Relaxed surfaces of Tl3Mo4O12 (R-3)

Miller indices refer to the conventional cell with roughly a = 15.3 Å, c = 10.4 Å. A slab's termination, or an adsorbate's site, needn't be the most stable one. Unless it was free, the lattice is the bulk crystal's, which may come from another functional.

A (11-20) slab (16 Mo, 48 O and 12 Tl atoms), relaxed in r2SCAN+U with the first 32 atoms held:
76
Lattice="9.4412 0 0 3.8425 9.6989 0 0 0 29.7293" pbc="T T F"
Mo 3.27 1.477 11.696
O 9.488 4.246 11.807
O 2.765 3.169 12.009
Tl 6.942 6.387 12.281
O 4.364 8.119 12.354
O 9.369 1.402 12.633
O 6.996 3.192 12.638
O 11.715 6.056 12.752
Mo 8.721 3.058 12.91
O 3.632 0.784 13.264
Mo 3.545 7.045 13.542
Tl 9.683 9.041 14.007
O 4.77 5.973 14.178
Tl 5.002 3.415 14.505
O 9.122 3.484 14.556
O 12.187 7.91 14.838
O 7.739 6.638 14.892
Tl 1.64 1.434 15.224
O 6.961 1.365 15.173
O 5.714 8.575 15.551
Tl 10.242 5.507 15.722
Mo 6.94 7.504 16.187
O 3.01 4.065 16.466
Mo 7.362 1.792 16.82
O 8.211 8.493 16.977
O 9.087 1.658 17.091
O 6.714 3.447 17.096
O 6.12 6.43 17.375
Tl 3.543 8.161 17.448
O 3.876 1.68 17.72
O 6.595 0.603 17.922
Mo 3.372 3.373 18.033
O 1.159 1.513 7.545
O 3.978 6.188 7.6
Tl 8.548 6.147 7.754
O 8.648 3.648 7.86
Tl 6.725 9.428 8.406
Mo 9.807 2.585 8.648
O 9.529 8.865 8.891
O 6.307 6.44 9.195
Mo 4.529 6.596 9.157
O 1.611 3.589 9.442
O 4.097 8.325 9.485
O 8.857 1.636 9.866
Tl 6.409 3.169 9.927
O 10.445 6.477 10.082
O 3.821 5.472 10.381
Mo 9.982 8.188 10.416
O 4.694 1.478 10.694
O 2.002 0.564 10.78
Mo 1.935 4.851 11.062
Mo 13.274 9.687 11.061
O 11.282 9.085 11.286
O 8.575 8.179 11.472
O 11.35 6.369 18.257
O 8.644 5.463 18.443
Mo 6.651 4.861 18.668
Mo 8.55 9.697 18.667
O 4.64 4.285 18.949
O 1.948 3.372 19.036
Mo 9.944 6.36 19.313
O 6.663 9.076 19.348
O 9.48 8.072 19.647
Tl 9.674 1.681 19.803
O 7.226 3.214 19.863
O 6.387 6.223 20.244
O 5.031 1.261 20.287
O 4.177 8.108 20.534
Mo 5.955 7.952 20.572
O 10.396 5.684 20.839
Mo 6.276 2.264 21.081
Tl 3.759 5.12 21.324
O 7.436 1.202 21.869
Tl 11.378 8.401 21.975
O 6.506 8.36 22.129
O 5.483 3.336 22.184

A (01-12) slab (24 Mo, 72 O and 18 Tl atoms), relaxed in r2SCAN+U with the first 44 atoms held:
114
Lattice="9.4412 0 0 0 15.2031 0 0 0 29.0018" pbc="T T F"
O 8.647 7.881 11.934
O 3.796 0.743 11.958
Tl 0.801 10.545 12.013
O 0.833 5.402 12.139
O 4.77 12.089 12.479
O 2.274 13.515 12.561
O 4.161 3.492 12.72
Tl 8.282 3.441 12.79
O 6.57 6.032 12.757
Mo 0.471 6.969 12.832
O 1.897 7.98 12.853
O 6.12 8.892 12.935
Tl 6.942 13.986 12.893
O 1.077 0.945 13.035
O 6.288 1.574 13.013
Mo 4.563 1.846 13.147
O 7.739 11.375 13.144
Mo 3.545 12.725 13.55
Mo 6.94 10.08 14.009
Mo 5.922 5.756 14.413
O 2.745 11.429 14.416
O 4.197 6.027 14.547
O 9.407 6.657 14.524
O 4.364 13.913 14.624
Mo 0.572 0.632 14.728
Tl 3.543 8.819 14.667
O 8.588 14.825 14.707
O 3.915 1.569 14.802
O 6.323 4.109 14.839
Tl 2.202 4.16 14.77
O 8.211 9.29 14.998
O 5.714 10.716 15.081
O 0.211 2.2 15.42
Tl 0.242 12.26 15.547
O 6.689 6.858 15.601
O 1.837 14.924 15.626
Mo 3.842 0 16.205
Mo 8.563 7.602 16.205
O 5.848 0.279 16.784
O 0.996 8.345 16.808
Tl 7.443 2.943 16.862
O 7.474 13.003 16.989
O 1.971 4.487 17.329
O 8.916 5.913 17.411
O 2.871 15.127 6.891
Tl 9.421 5.597 7.137
O 7.702 7.785 7.446
O 7.14 4.621 7.506
O 7.455 10.57 7.563
O 3.427 12.457 7.616
O 0.646 13.274 7.784
O 4.948 8.922 7.894
Tl 0.801 10.559 7.875
Mo 2.439 13.849 7.922
O 0.465 3.232 8.148
Mo 6.795 9.08 8.133
O 4.889 6.304 8.264
O 9.254 0.383 8.49
Mo 6.153 5.206 8.817
O 2.383 7.275 8.887
Mo 0.127 1.965 9.275
Mo 3.823 8.112 9.289
O 7.285 13.665 9.278
Mo 8.989 13.607 9.414
Tl 5.851 1.381 9.595
O 5.36 3.827 9.624
O 2.646 14.275 9.659
Tl 5.004 11.789 9.756
O 6.929 9.077 9.919
O 3.233 9.658 9.858
O 9.342 11.939 9.895
O 7.192 6.116 9.969
O 8.156 2.407 10.241
O 1.571 1.805 10.343
Tl 2.917 4.497 10.492
O 4.631 7.393 10.723
O 0.002 14.484 10.916
Mo 1.921 0.016 11.399
Mo 6.654 7.571 11.364
O 4.797 3.824 17.547
O 1.137 11.163 17.639
Mo 7.141 14.585 17.649
O 8.59 0.362 17.676
O 3.84 13.659 17.656
O 3.224 1.306 17.75
Tl 4.239 6.32 17.753
O 3.428 9.393 17.812
Tl 5.665 10.867 17.808
O 7.717 8.476 17.93
Mo 1.698 9.517 17.96
Mo 0.739 5.118 18.397
Mo 4.148 2.598 18.617
O 9.376 3.827 19.29
O 5.613 1.896 19.432
O 6.293 6.367 19.364
Mo 3.362 13.511 19.385
O 6.702 14.277 19.37
Tl 0.882 1.229 19.515
O 1.555 6.32 19.452
Mo 7.255 7.816 19.556
O 1.132 9.217 19.632
Tl 9.206 12.051 19.63
O 1.604 13.707 19.562
O 3.104 3.282 19.802
O 3.829 11.915 19.92
O 6.272 9.061 20.307
O 4.16 14.759 20.365
O 8.671 7.422 20.563
Mo 6.142 0.474 20.821
Tl 7.34 3.844 21.043
Mo 1.383 7.699 21.012
O 7.327 1.465 21.746
Tl 4.449 10.021 21.89
O 2.74 8.252 22.032

A (01-12) slab (40 Mo, 120 O and 30 Tl atoms), relaxed in r2SCAN+U with the first 44 atoms held:
190
Lattice="9.4412 0 0 0 15.2031 0 0 0 38.7007" pbc="T T F"
O 5.848 0.279 16.784
O 0.996 8.345 16.808
Tl 7.443 2.943 16.862
O 7.474 13.003 16.989
O 1.971 4.487 17.329
O 8.916 5.913 17.411
Tl 5.483 11.043 17.639
O 1.362 11.094 17.57
O 3.77 13.634 17.607
O 8.538 0.378 17.702
Tl 4.142 6.384 17.742
Mo 7.113 14.571 17.681
O 3.32 1.29 17.785
O 7.719 8.547 17.885
O 3.488 9.176 17.862
O 4.94 3.774 17.993
Mo 1.763 9.447 17.996
Mo 0.745 5.123 18.4
Mo 4.14 2.478 18.859
O 9.387 3.828 19.265
Mo 3.122 13.357 19.262
O 1.397 13.629 19.396
O 6.608 14.258 19.374
Tl 0.743 1.217 19.517
O 1.565 6.311 19.474
O 5.788 7.224 19.556
Mo 7.214 8.234 19.577
Tl 8.844 11.762 19.62
O 1.115 9.171 19.652
O 3.524 11.711 19.689
O 5.411 1.688 19.848
O 2.915 3.114 19.93
O 6.852 9.801 20.27
Tl 6.884 4.658 20.396
O 8.479 7.322 20.475
O 3.889 14.46 20.451
Mo 5.764 0 21.054
Mo 1.043 7.602 21.054
O 3.048 7.881 21.633
O 7.638 0.743 21.657
Tl 4.643 10.545 21.712
O 4.675 5.402 21.838
O 8.612 12.089 22.178
O 6.116 13.515 22.26
Tl 9.315 5.267 6.616
O 3.245 0.022 7.027
O 7.88 10.192 7.402
O 7.902 7.377 7.469
O 7.237 4.396 7.615
O 5.26 8.754 7.705
O 0.938 13.354 7.697
O 3.738 12.57 7.845
Tl 1.149 10.594 7.863
Mo 7.093 8.794 8.036
Mo 2.695 13.95 8.012
O 0.64 3.349 8.177
O 0.109 0.463 8.348
O 5.037 6.175 8.273
O 2.552 7.359 8.633
Mo 6.227 5.032 8.89
O 7.472 13.809 8.939
Mo 4.018 8.106 9.091
Mo 0.215 2.028 9.214
Mo 9.151 13.724 9.242
Tl 5.774 1.23 9.532
O 3.516 9.72 9.545
O 5.346 3.689 9.652
Tl 5.41 11.657 9.711
O 9.411 12.044 9.722
O 2.664 14.415 9.743
O 7.138 8.878 9.823
O 8.112 2.361 10.005
O 7.184 5.889 10.157
O 1.52 1.913 10.448
Tl 2.875 4.564 10.4
O 4.667 7.429 10.624
O 0.006 14.576 10.813
Mo 6.653 7.529 11.369
Mo 1.89 0.101 11.475
Tl 0.843 10.826 11.919
O 3.792 0.759 12.002
O 8.611 7.741 12.029
O 1.225 5.685 12.216
Tl 7.935 3.671 12.319
O 4.804 12.29 12.288
O 2.23 13.558 12.586
O 4.083 3.524 12.688
O 6.199 9.08 12.738
Tl 7.131 14.111 12.71
O 6.299 1.683 12.863
O 6.271 6.15 12.866
Mo 0.553 7.109 12.96
O 1.741 8.401 13.042
Mo 4.573 1.913 13.134
O 7.981 11.416 13.11
O 1.082 1.022 13.155
Mo 3.599 12.776 13.456
Mo 7.043 10.145 13.909
O 2.868 11.382 14.235
Mo 5.836 5.7 14.537
O 0.036 6.601 14.603
O 4.355 13.917 14.612
Tl 2.053 4.184 14.701
Tl 3.65 8.906 14.65
O 8.556 14.845 14.719
Mo 0.537 0.667 14.818
O 4.003 1.586 14.807
O 6.364 4.045 14.765
O 4.122 5.882 14.854
O 8.182 9.214 14.926
O 5.829 10.841 14.948
O 0.177 2.212 15.544
Tl 0.293 12.342 15.577
O 6.685 6.776 15.689
O 1.818 14.946 15.681
Mo 3.85 0.009 16.202
Mo 8.563 7.583 16.219
O 7.947 3.508 22.447
Tl 2.756 3.465 22.489
O 1.002 6.063 22.483
Mo 4.328 6.974 22.523
O 5.755 7.984 22.51
O 0.687 1.627 22.639
O 0.474 8.915 22.619
Tl 1.335 14.056 22.596
O 4.921 0.927 22.739
Mo 8.405 1.867 22.825
O 2.079 11.416 22.782
Mo 7.384 12.716 23.247
Mo 1.304 10.119 23.668
Mo 0.39 5.768 24.145
O 6.586 11.418 24.11
O 3.847 6.701 24.229
O 8.115 6.065 24.311
Tl 7.397 8.801 24.326
O 8.202 13.895 24.328
Mo 4.423 0.707 24.443
O 7.803 1.564 24.496
O 0.767 4.102 24.516
O 2.974 14.919 24.45
O 2.608 9.32 24.597
O 0.141 10.747 24.814
Tl 6.368 4.063 24.923
O 4.103 2.322 25.042
Tl 4.032 12.328 24.996
O 5.692 15.013 25.349
O 1.187 6.821 25.362
Mo 3.016 7.715 25.876
Mo 7.728 15.201 25.891
O 0.34 0.158 26.332
O 4.861 8.668 26.307
Tl 2.043 3.291 26.615
O 2.299 13.148 26.825
O 8.501 3.992 27.14
O 3.048 0.715 27.227
O 3.457 6.166 27.235
O 5.061 11.448 27.209
Mo 1.733 14.758 27.275
O 7.147 1.377 27.406
O 7.323 9.628 27.366
Tl 0.058 11.111 27.429
O 7.728 13.687 27.36
O 5.475 4.193 27.497
Tl 8.124 6.537 27.523
O 2.135 8.677 27.536
Mo 5.587 9.789 27.494
Mo 8.128 2.662 28.23
Mo 4.51 5.318 28.409
O 0.284 1.982 28.754
Tl 4.807 1.562 29.018
O 0.718 6.605 29.033
O 1.319 14.555 29.008
O 5.002 9.415 29.142
Mo 7.242 13.738 29.092
O 5.646 6.476 29.216
Mo 1.76 8.014 29.179
Tl 3.644 12.337 29.193
O 5.509 14.091 29.235
O 3.545 4.359 29.516
O 7.277 3.208 29.618
O 7.577 12.156 29.746
O 0.881 9.279 30.005
O 8.168 14.992 29.959
O 3.223 7.54 30.088
Mo 0.623 0.778 30.417
Mo 5.354 8.011 30.603
Tl 1.525 4.331 31.105
O 1.454 1.911 31.528
O 6.693 8.643 31.608
Tl 8.455 10.323 31.587

A (02-21) slab (16 Mo, 48 O and 12 Tl atoms), relaxed in r2SCAN+U with the first 27 atoms held:
76
Lattice="11.1989 0 0 -0.8794 11.1643 0 0 0 26.4768" pbc="T T F"
O 1.93 2.972 11.415
Mo 1.235 1.372 11.523
Mo 8.839 2.181 11.633
Mo 5.243 2.991 11.744
O 4.549 1.391 11.852
O 6.961 2.905 12.251
O 8.424 0.266 12.4
O 8.776 6.48 12.405
Mo 8.191 9.757 12.449
O 9.948 9.75 12.833
Tl 4.418 10.276 12.825
O 4.463 4.083 12.869
O 1.001 6.431 12.909
O 3.69 7.455 12.857
O 1.38 0.861 13.242
Tl 6.022 6.443 13.352
O 9.707 2.666 13.488
O 7.212 8.897 13.619
Mo 2.15 7.503 13.681
O 1.629 9.226 13.702
Tl 2.11 3.716 14.226
Mo 0 10.351 14.417
Tl 9.969 5.823 14.608
O 10.449 0.313 15.132
O 4.866 0.641 15.215
Mo 9.928 2.035 15.153
O 2.371 6.873 15.346
O 9.061 2.14 7.207
O 6.394 1.293 7.491
O 2.905 9.002 7.988
Mo 7.655 2.306 8.154
O 7.138 4.054 8.196
Tl 4.11 0.64 8.779
Tl 6.829 10.037 8.879
Mo 5.744 5.25 9.078
O 4.329 6.743 9.219
Mo 3.474 8.342 9.476
O 7.952 1.626 9.819
O 10.166 6.609 9.942
Tl -0.249 9.194 9.886
O 5.066 3.64 10.018
O 7.198 6.192 9.999
O 4.56 9.594 10.139
O 2.035 0.237 10.444
Tl 1.409 5.426 10.505
O 2.05 8.112 10.489
Mo 8.836 5.86 10.783
O 8.022 9.057 10.841
O 9.188 4.124 10.865
O 10.713 1.44 11.051
O 7.525 6.347 15.466
O -0.49 8.571 15.46
O -0.116 3.087 15.954
O 1.28 10.914 15.981
O 8.472 2.095 16.086
O 3.744 9.172 16.284
Mo 3.061 10.844 16.326
O 3.334 3.418 16.501
Tl 7.624 10.051 16.763
O 4.969 6.394 16.853
Mo 6.772 6.38 17.073
Mo 3.144 7.335 17.146
Mo -0.305 8.255 17.232
Tl 5.911 2.607 17.299
O 10.294 6.635 17.486
O 1.418 8.388 17.73
O 4.128 0.357 17.926
O 7.298 4.954 17.944
O 7.238 7.851 17.893
Mo 2.853 3.922 18.124
O 9.953 9.463 18.062
O 2.456 5.698 18.15
Tl 10.036 4.154 18.256
O 1.449 2.977 18.673
Tl 1.62 0.47 18.864
O 4.214 3.577 19.136

A (02-21) slab (24 Mo, 72 O and 18 Tl atoms), relaxed in r2SCAN+U with the first 27 atoms held:
114
Lattice="11.1989 0 0 -0.8794 11.1643 0 0 0 32.0441" pbc="T T F"
Tl 2.11 3.716 14.226
Mo 0 10.351 14.417
Tl 9.969 5.823 14.608
O 10.449 0.313 15.132
O 4.866 0.641 15.215
Mo 9.928 2.035 15.153
O 2.371 6.873 15.346
Tl 6.056 3.096 15.482
O -0.501 8.677 15.592
O -0.121 3.108 15.925
O 8.388 2.083 15.977
O 7.615 5.456 15.965
Tl 6.781 10.427 16.009
O 1.25 10.953 16.001
O 3.302 3.059 16.429
O 3.654 9.273 16.434
Mo 3.008 10.946 16.385
O 5.117 6.634 16.583
O 7.53 8.147 16.982
Mo 6.835 6.547 17.09
Mo 3.239 7.357 17.201
Mo -0.356 8.167 17.311
O 10.148 6.567 17.419
O 1.362 8.08 17.819
O 4.056 0.491 17.973
Mo 3.471 3.769 18.016
O 2.825 5.441 17.967
O 8.388 2.9 7.383
O 6.232 1.123 7.686
O 3.016 9.568 8.165
Tl 3.659 0.988 8.313
Mo 7.292 2.245 8.505
Tl 7.003 9.976 8.769
O 4.551 7.152 8.945
O 6.313 3.577 9.29
Mo 5.699 5.558 9.368
O 7.611 6.013 9.466
Mo 3.7 8.689 9.501
O 8.153 1.272 9.779
O 10.456 6.395 10.122
Tl -0.096 9.067 10.254
O 4.885 9.727 10.277
Tl 1.791 5.459 10.395
O 2.151 0.233 10.549
O 4.764 1.685 10.639
Mo 8.994 5.586 10.611
O 2.399 8.3 10.615
O 9.309 3.838 10.65
O 8.076 9.06 10.838
O 4.747 4.789 10.913
O 10.7 1.164 11.129
O 1.763 2.978 11.33
Mo 5.269 3.079 11.547
Mo 1.226 1.335 11.557
Mo 8.865 2.019 11.63
O 6.982 2.912 12.02
O 8.57 6.084 12.218
O 8.383 0.18 12.54
Mo 8.207 9.695 12.464
Tl 3.812 10.715 12.644
O 1.438 6.381 12.728
O 9.975 9.701 12.819
O 4.423 2.999 13.054
O 3.962 7.76 13.12
O 1.468 0.904 13.287
O 9.692 2.648 13.467
Tl 6.119 6.407 13.551
O 7.328 8.679 13.58
Mo 2.326 7.556 13.696
O 1.587 9.2 13.65
O 10.169 1.42 18.343
O 5.247 3.739 18.315
O 7.456 0.477 18.362
O 10.043 9.249 18.418
Tl -0.172 4.356 18.592
O 6.983 5.986 18.787
Tl 1.353 0.452 19.131
O 4.053 7.774 19.075
Mo 8.634 1.497 19.151
O 2.513 2.937 19.213
O 8.166 3.238 19.178
Mo 6.489 4.272 19.91
Tl 8.374 8.172 20.156
Tl 4.414 10.883 20.182
O 4.839 5.336 20.667
O 10.151 5.925 20.714
Mo 4.04 6.966 20.69
O 8.825 0.843 20.834
O 6.083 2.475 20.958
O 3.172 0.831 21.315
O 2.437 6.69 21.27
O 10.269 3.207 21.589
O 7.648 4.848 21.571
Mo 9.444 4.799 21.838
O 4.858 8.043 21.801
O 0.416 0.42 22.018
Tl 3.063 3.583 22.069
O 9.637 8.597 22.353
Mo 9.819 1.341 22.517
Mo 2.121 0.347 22.668
Mo 6.395 2.12 22.712
O 5.949 0.448 22.962
O 8.116 2.389 23.179
O 1.706 9.911 23.244
Tl 0.638 7.54 23.353
O 9.654 5.397 23.459
O 5.38 3.197 23.615
Mo 8.813 9.144 23.823
O 8.546 10.942 23.76
O 2.268 1.563 23.886
O 7.251 8.293 23.97
Tl 4.687 9.312 24.021
Tl 7.078 5.733 24.212
O 9.857 8.704 25.118

A (12-32) slab (40 Mo, 120 O and 30 Tl atoms), relaxed in r2SCAN+U with the first 44 atoms held:
190
Lattice="11.1989 0 0 -4.7201 17.2624 0 0 0 34.3662" pbc="T T F"
O -1.066 5.552 15.136
O -2.704 10.828 15.11
O -3.34 13.727 15.267
O 5.978 4.587 15.499
O 3.704 12.761 15.63
O 5.342 7.486 15.656
O 10.169 1.632 15.99
O 0.146 15.58 15.978
Mo 8.629 2.441 16.152
O 5.729 15.417 16.274
O 2.81 5.798 16.363
Mo 6.123 6.121 16.428
Tl 2.989 8.705 16.354
O 7.841 6.59 16.64
O 4.056 0.948 16.82
Tl 0.577 12.882 16.854
O 7.479 1.423 16.994
O -2.59 16.125 17.002
Tl 1.302 1.855 17.095
Mo -0.833 16.495 17.106
O 8.85 3.892 17.183
Mo -1.481 5.81 17.183
O -0.612 7.727 17.183
Mo -3.841 14.441 17.183
Tl 6.936 9.764 17.271
Mo 4.35 12.387 17.261
O 0.758 10.196 17.372
O 6.108 12.756 17.364
O 4.181 10.671 17.546
Tl 2.94 16 17.512
O 0.397 5.029 17.727
Mo 2.115 5.498 17.939
Tl 5.249 2.914 18.012
O 5.428 5.821 18.003
O -2.211 13.465 18.092
Mo -0.391 9.178 18.214
O -1.931 9.987 18.376
O 3.371 13.302 18.388
O 2.895 4.133 18.71
O -0.187 16.12 18.736
O 2.26 7.032 18.867
O 6.857 15.155 19.1
O 9.304 6.067 19.23
O 10.942 0.791 19.257
O 10.455 1.76 7.612
O -4.067 16.282 8.047
O 7.92 8.171 8.426
Tl 4.598 16.599 8.568
O 4.361 12.968 8.804
O -1.953 14.474 8.755
Mo -0.057 2.156 9.137
O 1.76 2.323 9.095
Tl 7.994 4.633 9.216
O 7.551 1.683 9.343
Mo -3.073 15.683 9.338
Tl 5.316 8.523 9.447
Tl 0.407 15.437 9.585
O -0.763 3.69 9.72
O -0.94 9.328 9.819
Mo 8.689 8.362 9.96
O 1.834 12.182 10.043
O 4.304 3.566 10.075
Tl 0.372 5.905 10.114
O 5.683 6.114 10.129
O -2.011 16.984 10.091
Mo 3.358 1.693 10.191
Mo 0.63 10.514 10.235
Mo 3.418 13.084 10.231
O 10.694 0.87 10.267
Tl 7.006 12.368 10.391
O 3.031 14.758 10.476
O 9.023 6.746 10.563
O 7.095 14.896 10.552
O 2.244 9.514 10.827
O 5.218 0.933 10.901
Mo 6.892 1.638 10.941
Mo 4.472 5.126 10.944
O 2.948 5.954 10.932
O 7.474 9.149 10.977
O 4.488 12.372 11.534
O 6.99 3.331 11.589
O -0.199 14.205 11.798
O 7.888 0.622 11.945
O 0.064 11.22 12.001
O 2.849 2.145 12.089
O 4.556 8.362 12.099
O -0.552 5.228 12.414
Mo 3.013 9.099 12.439
Tl 10.255 1.855 12.718
O 4.857 4.867 12.689
O -2.905 12.468 12.735
Mo 0.422 12.873 12.743
Tl -2.666 15.433 12.933
O 2.167 13.132 13.003
O 7.808 5.57 13.366
O -1.575 7.773 13.375
O 1.996 8.034 13.364
Mo 9.545 6.02 13.518
Tl 6.856 8.527 13.464
O 3.258 10.538 13.46
Tl 1.422 16.426 13.548
Mo 6.514 3.923 13.576
Mo 4.1 12.482 13.592
O 4.955 14.369 13.649
Mo 3.546 1.832 13.737
O 5.304 2.211 13.759
O 6.348 16.855 13.786
Tl 2.118 5.314 13.865
O 3.372 0.141 14.092
O 5.961 11.71 14.175
Mo 7.683 12.188 14.344
O -0.339 12.844 14.294
O 8.097 2.9 14.497
Tl -0.368 9.652 14.526
Mo 5.183 15.848 14.619
O 3.643 16.66 14.811
O 2.62 2.798 14.855
O 5.617 8.821 19.511
O -0.125 12.221 19.556
Mo -1.666 13.033 19.747
Tl 8.605 1.967 19.84
O 0.141 8.719 19.87
Mo -4.165 16.693 20.022
O 3.857 16.038 20.072
O -2.443 17.172 20.191
O 4.866 11.478 20.274
Tl 6.12 6.305 20.501
O 2.934 9.408 20.607
Mo 4.691 9.787 20.629
O -2.83 12.026 20.58
O -1.437 14.513 20.717
Mo -1.307 5.599 20.848
Mo 1.724 7.696 20.79
Tl 2.096 12.455 20.819
Mo -0.582 16.399 20.774
O 4.98 1.081 20.907
Tl 1.381 3.092 20.902
O 6.241 3.585 21.002
O 9.812 3.846 20.992
O 0.43 6.049 21
Tl 6.183 13.449 21.433
O 1.35 15.749 21.363
Tl -2.018 9.765 21.648
Mo 3.095 16.009 21.623
O 6.423 16.414 21.631
O 3.38 6.753 21.678
Mo 5.225 2.521 21.927
O 8.789 6.391 21.952
O 3.682 3.257 22.267
O 5.388 9.474 22.277
O 8.173 0.399 22.365
O 0.35 10.997 22.422
O 3.717 14.677 22.568
O 1.247 8.288 22.777
O -0.97 16.509 22.832
O 0.763 2.47 23.389
O 5.29 5.665 23.434
Mo 3.765 6.493 23.422
Mo 1.346 9.981 23.425
O 5.994 2.105 23.54
O 3.02 10.686 23.465
O -0.786 4.873 23.804
O -3.578 13.986 23.815
O 0.487 14.124 23.89
Tl -3.489 16.513 23.976
Mo 7.608 1.105 24.131
O -2.457 10.749 24.099
Mo 0.099 15.798 24.135
O 2.555 5.506 24.237
Mo 4.879 9.926 24.175
Tl 7.865 5.714 24.252
O 3.934 8.053 24.291
O 5.529 11.897 24.275
O 1.683 16.7 24.323
Mo -0.451 3.258 24.406
O 9.178 2.291 24.548
O 9.001 7.929 24.647
Tl 3.111 13.444 24.781
Tl 2.922 3.096 24.919
O 0.687 9.936 25.023
Mo 6.591 13.199 25.028
Tl 0.244 6.986 25.15
Mo 8.295 9.463 25.229
O 6.478 9.296 25.272
O 5.47 14.407 25.611
O -0.844 15.913 25.562
Tl -1.08 12.283 25.798
O 0.317 3.448 25.94
O 7.585 12.6 26.319
O -2.218 9.86 26.754

A (31-42) slab (32 Mo, 96 O and 24 Tl atoms), relaxed in r2SCAN+U with the first 78 atoms held:
152
Lattice="9.4412 0 0 -1.7563 24.6456 0 0 0 29.2625" pbc="T T F"
Mo 7.113 8.406 11.553
Mo 1.615 23.001 11.727
O 2.745 3.898 12.011
Tl 6.045 16.705 11.968
Tl 0.242 5.3 12.055
O 0.724 16.728 12.051
Tl 7.985 20.416 12.051
O 3.77 7.769 12.244
O 3.317 19.864 12.217
O 7.474 6.894 12.359
O 0.189 22.362 12.509
Mo 6.94 2.745 12.822
O 6.608 9.545 12.843
Mo 8.405 13.999 12.788
O 7.638 12.384 12.923
O 0.689 13.726 12.919
O 5.714 3.981 12.982
O 2.88 23.145 12.998
O 6.12 1.167 13.095
Mo 5.764 11.451 13.136
Mo 4.886 23.773 13.136
O 5.407 21.734 13.176
O 3.889 10.517 13.348
O 5.813 18.92 13.289
O 6.891 24.401 13.273
O 1.397 9.175 13.352
O 4.919 13.356 13.428
Mo 4.588 20.156 13.449
Mo 3.122 8.902 13.483
O 1.897 0.54 13.762
O 4.053 16.007 13.912
O 7.757 15.132 14.027
O 8.211 3.037 14.054
Tl 3.543 2.485 14.221
O 1.362 6.173 14.22
Tl 1.844 17.601 14.216
Tl 5.483 6.196 14.303
O -0.659 19.003 14.26
Mo -1.285 24.546 14.544
Mo 4.415 14.495 14.718
O 3.524 8.222 15.042
Tl 8.844 8.199 14.959
Tl 1.343 11.91 15.042
O 3.788 20.038 15.003
Tl 1.285 21.44 15.046
O 6.116 11.358 15.208
O 4.813 23.909 15.236
O -0.924 23.034 15.351
O 2.989 13.856 15.501
O -0.034 1.039 15.834
Mo 1.763 5.493 15.78
Mo 7.983 18.885 15.814
O 0.996 3.878 15.914
O 3.488 5.22 15.911
O 5.68 14.639 15.99
O 6.757 20.121 15.974
Mo 8.563 2.945 16.127
Mo 7.685 15.267 16.127
O 7.163 17.307 16.086
O 8.207 13.228 16.168
O 4.197 0.669 16.343
O 6.689 2.011 16.34
O 8.612 10.414 16.28
O 0.249 15.895 16.264
O 7.719 4.85 16.42
Mo 7.387 11.65 16.44
Mo 5.922 0.396 16.474
O 2.94 16.679 16.753
O 6.852 7.501 16.903
O 1.115 6.626 17.018
O -0.188 19.176 17.046
Tl 4.643 9.095 17.208
Tl 4.586 18.625 17.212
O 2.405 22.313 17.212
O 2.14 10.497 17.251
Tl 6.526 22.336 17.295
Mo 1.514 16.04 17.536
Mo 7.214 5.989 17.71
O 3.331 16.67 7.243
O 5.994 17.397 7.786
O 5.213 23.209 8.301
O 4.639 11.661 8.388
Mo 4.462 16.878 8.492
Tl 7.237 19.331 8.451
Tl 6.645 13.832 8.98
Tl 5.014 0.67 9.236
O 0.9 16.306 9.317
O 2.19 3.013 9.415
O 4.749 15.339 9.392
O 3.928 18.161 9.685
O 3.531 5.654 9.819
Mo 4.073 11.234 9.946
Mo 5.578 22.574 9.854
O 3.466 9.515 10.045
O 4.936 20.872 10
O 7.301 22.563 10.11
Mo 3.96 7.521 10.239
Mo 3.058 19.933 10.226
O 4.85 2.961 10.304
O 5.848 8.164 10.267
O 8.027 17.801 10.332
O 1.203 19.029 10.302
Mo 3.353 3.857 10.37
O 2.704 12.249 10.38
Mo 0.337 17.44 10.486
O 2.184 21.836 10.496
Tl 0.556 0.817 10.844
O 8.56 8.96 10.792
O 1.307 24.53 10.91
O 4.817 23.737 11.032
O 5.447 11.543 11.068
Tl 2.593 14.795 11.114
O 7.983 14.621 11.212
O 7.794 2.832 11.316
Tl 0.574 11.063 11.438
Tl 4.311 3.332 17.825
O 6.533 11.563 17.946
Tl 0.536 24.246 18.149
O 4.588 24.42 18.051
O 8.88 2.852 18.194
O 7.754 15.303 18.231
Tl 4.33 13.578 18.419
O 1.823 14.51 18.353
O 5.766 5.435 18.47
O 0.945 17.205 18.766
Mo 2.792 21.6 18.776
O 2.181 2.146 18.883
Mo 1.532 10.539 18.893
O 4.543 21.239 18.931
O 8.479 6.231 18.996
Mo 0.926 6.874 19.024
O 0.036 11.434 18.959
Mo 0.071 19.108 19.036
O 1.927 20.012 18.96
O 1.42 4.88 19.217
O 5.27 16.478 19.153
Mo 0.813 3.161 19.316
O 7.634 18.169 19.263
O 1.355 8.741 19.443
Mo 6.992 16.467 19.409
O -0.799 20.88 19.578
O 2.696 11.382 19.848
O 2.229 22.734 19.945
O -1.62 23.702 19.871
Tl -0.128 13.725 20.027
Tl 7.682 0.563 20.282
Tl 5.333 19.71 20.811
Mo -1.333 22.162 20.771
O 0.247 2.734 20.875
O 7.358 15.832 20.961
O 6.577 21.643 21.477
O -0.201 22.37 22.019
